Relaxed structures from a DFT study of NF3 adsorbed on dried amorphous SiO2, with strained, exposed Si and 1.4 free OH per nm²

They can include metastable forms and reference structures, such as a clean host or a free molecule. Learned potentials proposed many of the starting structures, and made any amorphous part.

A slab (F3H8NO58Si29), relaxed in r2SCAN+rVV10 with the first 34 atoms held:
99
Lattice="12.0481 0 0 -0.1842 12.0409 0 0 0 27" pbc="T T F"
H 6.495 8.504 5
H 1.397 2.37 5.221
H 5.891 4.253 5.189
H 11.44 11.547 5.236
O 0.269 11.591 5.618
O 0.771 2.226 5.933
O 8.161 3.645 6.092
H 10.633 4.226 6.212
Si 6.606 3.958 6.436
Si 6.571 8.685 6.449
Si 0.771 0.764 6.654
O 7.192 10.182 6.744
H 2.94 4.14 6.884
Si 9.444 3.98 7.027
O 5.941 2.668 7.147
O 7.549 7.546 7.092
O 5.076 8.57 7.086
O 2.237 0.405 7.21
O 6.488 5.182 7.481
O 9.145 0.083 7.704
O 11.695 0.874 7.784
O 9.067 5.368 7.81
O 3.884 10.753 7.875
O 9.703 2.679 7.951
Si 7.654 6.183 7.968
Si 7.948 10.878 8
Si 3.326 0.06 8.346
Si 10.2 1.178 8.301
Si 4.285 9.267 8.312
O 8.806 9.659 8.647
O 2.967 8.441 8.835
O 6.863 11.426 9.101
O 5.329 9.28 9.562
O 2.308 11.819 9.685
Si 2.974 4.295 8.355
O 3.06 5.887 8.527
Si 5.339 2.508 8.636
O 4.484 1.143 8.652
O 4.331 3.699 9.004
O 1.74 3.639 9.203
O 7.389 6.403 9.551
Si 2.859 7.043 9.608
O 6.585 2.652 9.658
O 10.467 1.076 9.869
O 1.406 6.805 10.287
Si 9.11 9.526 10.276
O 9.168 3.244 10.543
O 4.098 7.128 10.663
O 10.525 10.162 10.73
Si 7.071 11.623 10.681
O 8.118 0.937 10.847
Si 7.734 2.515 10.762
Si 1.364 3.323 10.762
O 9.014 7.994 10.782
Si 10.454 2.296 10.921
O 11.805 3.161 10.882
Si 7.741 7.003 11.01
Si 5.053 8.421 10.956
O 7.953 10.335 11.083
Si 2.03 0.291 11.162
O 2.08 1.929 11.221
O 6.457 7.865 11.53
O 0.316 11.904 11.498
O 5.799 11.929 11.65
O 1.777 4.628 11.674
Si 1.208 6.168 11.772
O 4.323 9.39 12.015
Si 11.344 10.75 12.011
O 8.081 5.89 12.137
O 7.234 2.955 12.208
O 10.212 1.586 12.334
O 2.832 11.641 12.254
O 11.744 6.119 12.361
F 4.905 5.162 12.482
F 4.198 3.143 12.585
O 0.232 9.546 12.556
O 1.952 7.301 12.698
Si 3.615 10.439 13.025
O 10.269 11.32 13.149
Si 9.343 0.51 13.234
Si 6.272 0.076 13.285
O 7.706 11.705 13.313
N 4.789 4.114 13.373
Si 1.209 8.576 13.423
Si 7.557 2.637 13.771
Si 8.262 5.684 13.758
O 2.477 9.562 13.868
O 4.863 11.169 13.867
O 6.281 1.562 14.012
Si 11.406 6.359 13.959
O 9.794 6.164 14.111
F 3.734 4.523 14.157
O 8.84 1.727 14.261
O 7.898 4.157 14.283
H 7.123 7.521 14.343
O 0.096 7.787 14.374
O 7.204 6.594 14.575
O 0.098 5.26 14.894
H 11.712 4.414 15.02

A slab (F3H8NO58Si29), relaxed in r2SCAN+rVV10 with the first 34 atoms held:
99
Lattice="12.0481 0 0 -0.1842 12.0409 0 0 0 27" pbc="T T F"
H 6.495 8.504 5
H 1.397 2.37 5.221
H 5.891 4.253 5.189
H 11.44 11.547 5.236
O 0.269 11.591 5.618
O 0.771 2.226 5.933
O 8.161 3.645 6.092
H 10.633 4.226 6.212
Si 6.606 3.958 6.436
Si 6.571 8.685 6.449
Si 0.771 0.764 6.654
O 7.192 10.182 6.744
H 2.94 4.14 6.884
Si 9.444 3.98 7.027
O 5.941 2.668 7.147
O 7.549 7.546 7.092
O 5.076 8.57 7.086
O 2.237 0.405 7.21
O 6.488 5.182 7.481
O 9.145 0.083 7.704
O 11.695 0.874 7.784
O 9.067 5.368 7.81
O 3.884 10.753 7.875
O 9.703 2.679 7.951
Si 7.654 6.183 7.968
Si 7.948 10.878 8
Si 3.326 0.06 8.346
Si 10.2 1.178 8.301
Si 4.285 9.267 8.312
O 8.806 9.659 8.647
O 2.967 8.441 8.835
O 6.863 11.426 9.101
O 5.329 9.28 9.562
O 2.308 11.819 9.685
Si 2.975 4.294 8.355
O 3.062 5.886 8.526
Si 5.339 2.508 8.636
O 4.484 1.143 8.652
O 4.331 3.699 9.005
O 1.74 3.639 9.203
O 7.389 6.403 9.551
Si 2.86 7.043 9.607
O 6.586 2.651 9.657
O 10.466 1.075 9.869
O 1.406 6.805 10.284
Si 9.11 9.525 10.276
O 9.168 3.244 10.544
O 4.098 7.128 10.663
O 10.525 10.162 10.729
Si 7.071 11.623 10.682
O 8.117 0.937 10.849
Si 7.733 2.514 10.762
Si 1.364 3.323 10.761
O 9.014 7.994 10.782
Si 10.454 2.295 10.922
O 11.805 3.161 10.88
Si 7.741 7.003 11.01
Si 5.053 8.421 10.955
O 7.953 10.335 11.084
Si 2.029 0.291 11.162
O 2.08 1.929 11.221
O 6.457 7.865 11.529
O 0.316 11.904 11.498
O 5.798 11.928 11.65
O 1.776 4.628 11.673
Si 1.207 6.168 11.769
O 4.322 9.39 12.014
Si 11.343 10.749 12.011
O 8.08 5.89 12.138
O 7.23 2.956 12.206
O 10.213 1.585 12.334
O 2.831 11.641 12.254
O 11.743 6.121 12.356
F 4.903 5.156 12.475
F 4.183 3.143 12.609
O 0.23 9.545 12.556
O 1.951 7.301 12.695
Si 3.614 10.438 13.024
O 10.267 11.32 13.148
Si 9.342 0.51 13.233
Si 6.271 0.075 13.284
O 7.705 11.704 13.314
N 4.783 4.121 13.381
Si 1.208 8.575 13.422
Si 7.554 2.637 13.769
Si 8.262 5.684 13.758
O 2.476 9.561 13.868
O 4.862 11.168 13.867
O 6.279 1.561 14.01
Si 11.406 6.357 13.954
O 9.794 6.163 14.109
F 3.733 4.549 14.162
O 8.838 1.728 14.258
O 7.894 4.157 14.281
H 7.151 7.529 14.373
O 0.096 7.785 14.373
O 7.207 6.593 14.578
O 0.098 5.254 14.884
H 11.708 4.411 15.011

A slab (F3H8NO58Si29), relaxed in r2SCAN+rVV10 with the first 34 atoms held:
99
Lattice="12.0481 0 0 -0.1842 12.0409 0 0 0 27" pbc="T T F"
H 6.495 8.504 5
H 1.397 2.37 5.221
H 5.891 4.253 5.189
H 11.44 11.547 5.236
O 0.269 11.591 5.618
O 0.771 2.226 5.933
O 8.161 3.645 6.092
H 10.633 4.226 6.212
Si 6.606 3.958 6.436
Si 6.571 8.685 6.449
Si 0.771 0.764 6.654
O 7.192 10.182 6.744
H 2.94 4.14 6.884
Si 9.444 3.98 7.027
O 5.941 2.668 7.147
O 7.549 7.546 7.092
O 5.076 8.57 7.086
O 2.237 0.405 7.21
O 6.488 5.182 7.481
O 9.145 0.083 7.704
O 11.695 0.874 7.784
O 9.067 5.368 7.81
O 3.884 10.753 7.875
O 9.703 2.679 7.951
Si 7.654 6.183 7.968
Si 7.948 10.878 8
Si 3.326 0.06 8.346
Si 10.2 1.178 8.301
Si 4.285 9.267 8.312
O 8.806 9.659 8.647
O 2.967 8.441 8.835
O 6.863 11.426 9.101
O 5.329 9.28 9.562
O 2.308 11.819 9.685
Si 2.985 4.294 8.354
O 3.08 5.886 8.517
Si 5.343 2.503 8.634
O 4.484 1.141 8.651
O 4.341 3.697 9.007
O 1.752 3.639 9.203
O 6.601 2.631 9.64
O 7.391 6.404 9.552
Si 2.864 7.038 9.6
O 10.459 1.074 9.87
O 1.405 6.784 10.262
Si 9.111 9.527 10.276
O 9.172 3.243 10.543
O 4.097 7.121 10.664
O 10.527 10.164 10.724
Si 7.068 11.622 10.683
Si 7.735 2.518 10.759
Si 1.376 3.321 10.762
O 9.013 7.996 10.784
O 8.114 0.937 10.881
Si 10.461 2.297 10.921
O 11.815 3.157 10.871
Si 7.737 7.008 11.011
Si 5.048 8.418 10.956
O 7.955 10.339 11.085
Si 2.029 0.292 11.162
O 2.095 1.931 11.229
O 6.455 7.871 11.527
O 0.311 11.912 11.495
O 5.787 11.92 11.641
O 1.789 4.626 11.673
Si 1.207 6.164 11.752
O 4.314 9.387 12.012
Si 11.332 10.761 12.009
O 8.071 5.899 12.143
O 7.209 2.99 12.184
O 10.224 1.599 12.338
O 11.745 6.103 12.344
O 2.822 11.634 12.255
O 0.211 9.561 12.574
O 1.935 7.32 12.659
Si 3.605 10.432 13.024
F 4.858 5.309 13.133
O 10.241 11.331 13.132
Si 9.319 0.526 13.214
Si 6.252 0.08 13.276
O 7.684 11.711 13.323
Si 1.196 8.576 13.415
Si 7.518 2.657 13.745
Si 8.26 5.689 13.761
Si 11.415 6.334 13.944
O 2.467 9.555 13.868
O 4.85 11.169 13.864
O 6.242 1.581 13.974
O 9.806 6.123 14.103
O 8.805 1.753 14.226
O 7.833 4.175 14.279
N 4.497 5.594 14.443
F 4.34 6.967 14.395
H 7.258 7.581 14.425
O 0.095 7.767 14.362
F 3.184 5.167 14.468
O 7.255 6.638 14.599
O 0.117 5.236 14.871
H 11.735 4.388 14.993

A slab (F3H8NO58Si29), relaxed in r2SCAN+rVV10 with the first 34 atoms held:
99
Lattice="12.0481 0 0 -0.1842 12.0409 0 0 0 27" pbc="T T F"
H 6.495 8.504 5
H 1.397 2.37 5.221
H 5.891 4.253 5.189
H 11.44 11.547 5.236
O 0.269 11.591 5.618
O 0.771 2.226 5.933
O 8.161 3.645 6.092
H 10.633 4.226 6.212
Si 6.606 3.958 6.436
Si 6.571 8.685 6.449
Si 0.771 0.764 6.654
O 7.192 10.182 6.744
H 2.94 4.14 6.884
Si 9.444 3.98 7.027
O 5.941 2.668 7.147
O 7.549 7.546 7.092
O 5.076 8.57 7.086
O 2.237 0.405 7.21
O 6.488 5.182 7.481
O 9.145 0.083 7.704
O 11.695 0.874 7.784
O 9.067 5.368 7.81
O 3.884 10.753 7.875
O 9.703 2.679 7.951
Si 7.654 6.183 7.968
Si 7.948 10.878 8
Si 3.326 0.06 8.346
Si 10.2 1.178 8.301
Si 4.285 9.267 8.312
O 8.806 9.659 8.647
O 2.967 8.441 8.835
O 6.863 11.426 9.101
O 5.329 9.28 9.562
O 2.308 11.819 9.685
Si 2.933 4.275 8.348
O 2.975 5.874 8.461
O 4.481 1.153 8.654
Si 5.335 2.527 8.659
O 4.307 3.716 8.989
O 1.715 3.6 9.214
O 7.379 6.435 9.538
Si 2.86 7.017 9.567
O 6.486 2.688 9.809
O 10.362 1.059 9.883
Si 9.19 9.544 10.247
O 1.423 6.788 10.284
O 9.062 3.219 10.631
O 4.161 7.016 10.553
O 9.058 8.018 10.729
O 10.62 10.149 10.68
Si 7.075 11.56 10.671
Si 1.315 3.28 10.771
O 11.752 3.096 10.873
Si 5.033 8.358 10.904
O 7.941 0.939 10.994
Si 10.368 2.272 10.954
Si 7.619 2.531 10.953
Si 7.76 7.076 10.97
O 8.085 10.385 11.079
Si 2.049 0.261 11.184
O 2.081 1.91 11.256
O 6.465 7.915 11.499
O 0.338 11.883 11.547
O 5.748 11.561 11.589
O 1.739 4.592 11.675
Si 1.219 6.156 11.766
O 4.115 9.227 11.895
Si 11.352 10.72 12.021
O 8.167 5.982 12.074
O 2.865 11.588 12.263
O 10.097 1.553 12.357
O 11.769 6.151 12.383
O 7.233 2.914 12.479
O 0.217 9.498 12.575
O 1.979 7.279 12.686
Si 3.568 10.287 12.977
O 10.219 11.272 13.114
Si 6.01 11.741 13.198
Si 9.272 0.444 13.256
Si 1.229 8.547 13.429
O 7.631 11.623 13.375
Si 8.562 5.825 13.639
F 5.743 1.121 13.713
O 4.888 10.753 13.845
F 0.534 2.718 13.9
Si 7.99 2.951 13.939
O 8.939 4.262 13.928
O 2.453 9.523 13.902
Si 11.457 6.454 13.981
O 9.86 6.703 14.05
N 2.125 2.423 14.168
O 2.675 3.379 14.302
O 8.796 1.595 14.36
O 7.256 6.308 14.46
O 0.227 7.793 14.472
H 11.94 4.335 14.56
O -0.074 5.24 14.903
F 6.891 3.188 15.041
H 7.25 6.228 15.415
